Relaxed crystal structures

Pb4Se3S (Pm-3m), relaxed in r2SCAN+rVV10:
{"group": "Pm-3m", "cell": {"a": 6.094}, "sites": [["S", "1a", 0, 0, 0], ["Se", "3c", 0, 0.5, 0.5], ["Pb", "3d", 0.5, 0, 0], ["Pb", "1b", 0.5, 0.5, 0.5]]}

Ge4Te3S (R3m), relaxed in r2SCAN+rVV10:
{"group": "R3m", "cell": {"a": 4.078, "c": 42.307}, "sites": [["S", "3a", 0, 0, 0], ["Ge", "3a", 0, 0, 0.1123], ["Te", "3a", 0, 0, 0.2515], ["Ge", "3a", 0, 0, 0.359], ["Te", "3a", 0, 0, 0.4973], ["Ge", "3a", 0, 0, 0.6204], ["Te", "3a", 0, 0, 0.7436], ["Ge", "3a", 0, 0, 0.8661]]}

Pb4Te3S (R-3m), relaxed in r2SCAN+rVV10:
{"group": "R-3m", "cell": {"a": 4.493, "c": 43.919}, "sites": [["Pb", "6c", 0, 0, 0.1313], ["Pb", "6c", 0, 0, 0.3771], ["Te", "3a", 0, 0, 0], ["Te", "6c", 0, 0, 0.2459], ["S", "3b", 0, 0, 0.5]]}

Ge4Se3S (R3m), relaxed in r2SCAN+rVV10:
{"group": "R3m", "cell": {"a": 3.873, "c": 41.259}, "sites": [["S", "3a", 0, 0, 0], ["Ge", "3a", 0, 0, 0.1138], ["Se", "3a", 0, 0, 0.2506], ["Ge", "3a", 0, 0, 0.3626], ["Se", "3a", 0, 0, 0.4989], ["Ge", "3a", 0, 0, 0.6171], ["Se", "3a", 0, 0, 0.7474], ["Ge", "3a", 0, 0, 0.8653]]}

Ge4Se3S (R3m), relaxed in r2SCAN:
{"group": "R3m", "cell": {"a": 3.87, "c": 43.014}, "sites": [["S", "3a", 0, 0, 0], ["Ge", "3a", 0, 0, 0.1119], ["Se", "3a", 0, 0, 0.2503], ["Ge", "3a", 0, 0, 0.3611], ["Se", "3a", 0, 0, 0.4987], ["Ge", "3a", 0, 0, 0.6152], ["Se", "3a", 0, 0, 0.7471], ["Ge", "3a", 0, 0, 0.8634]]}

Ge4Se3S (R3m), relaxed in r2SCAN+rVV10:
{"group": "R3m", "cell": {"a": 3.721, "c": 46.213}, "sites": [["S", "3a", 0, 0, 0], ["Se", "3a", 0, 0, 0.0973], ["Ge", "3a", 0, 0, 0.2372], ["Ge", "3a", 0, 0, 0.3588], ["Se", "3a", 0, 0, 0.4995], ["Se", "3a", 0, 0, 0.5997], ["Ge", "3a", 0, 0, 0.7346], ["Ge", "3a", 0, 0, 0.862]]}

Ge4Te3S (R-3m), relaxed in r2SCAN+rVV10:
{"group": "R-3m", "cell": {"a": 7.821, "c": 24.417}, "sites": [["S", "6c", 0, 0, 0.0854], ["Te", "18h", 0.5, 0.5, 0.1002], ["Ge", "6c", 0, 0, 0.3717], ["Ge", "18h", 0.5063, 0.4937, 0.3722]]}

Ge4Te3S (C2/m), relaxed in r2SCAN+rVV10:
{"group": "C2/m", "cell": {"a": 13.563, "b": 7.821, "c": 8.396, "beta": 105.77}, "sites": [["S", "4i", 0.2934, 0, 0.2563], ["Te", "4i", 0.7996, 0, 0.3011], ["Te", "8j", 0.0504, 0.2525, 0.3019], ["Ge", "4i", 0.4277, 0, 0.1126], ["Ge", "4i", 0.937, 0, 0.1189], ["Ge", "8j", 0.1885, 0.2389, 0.1152]]}
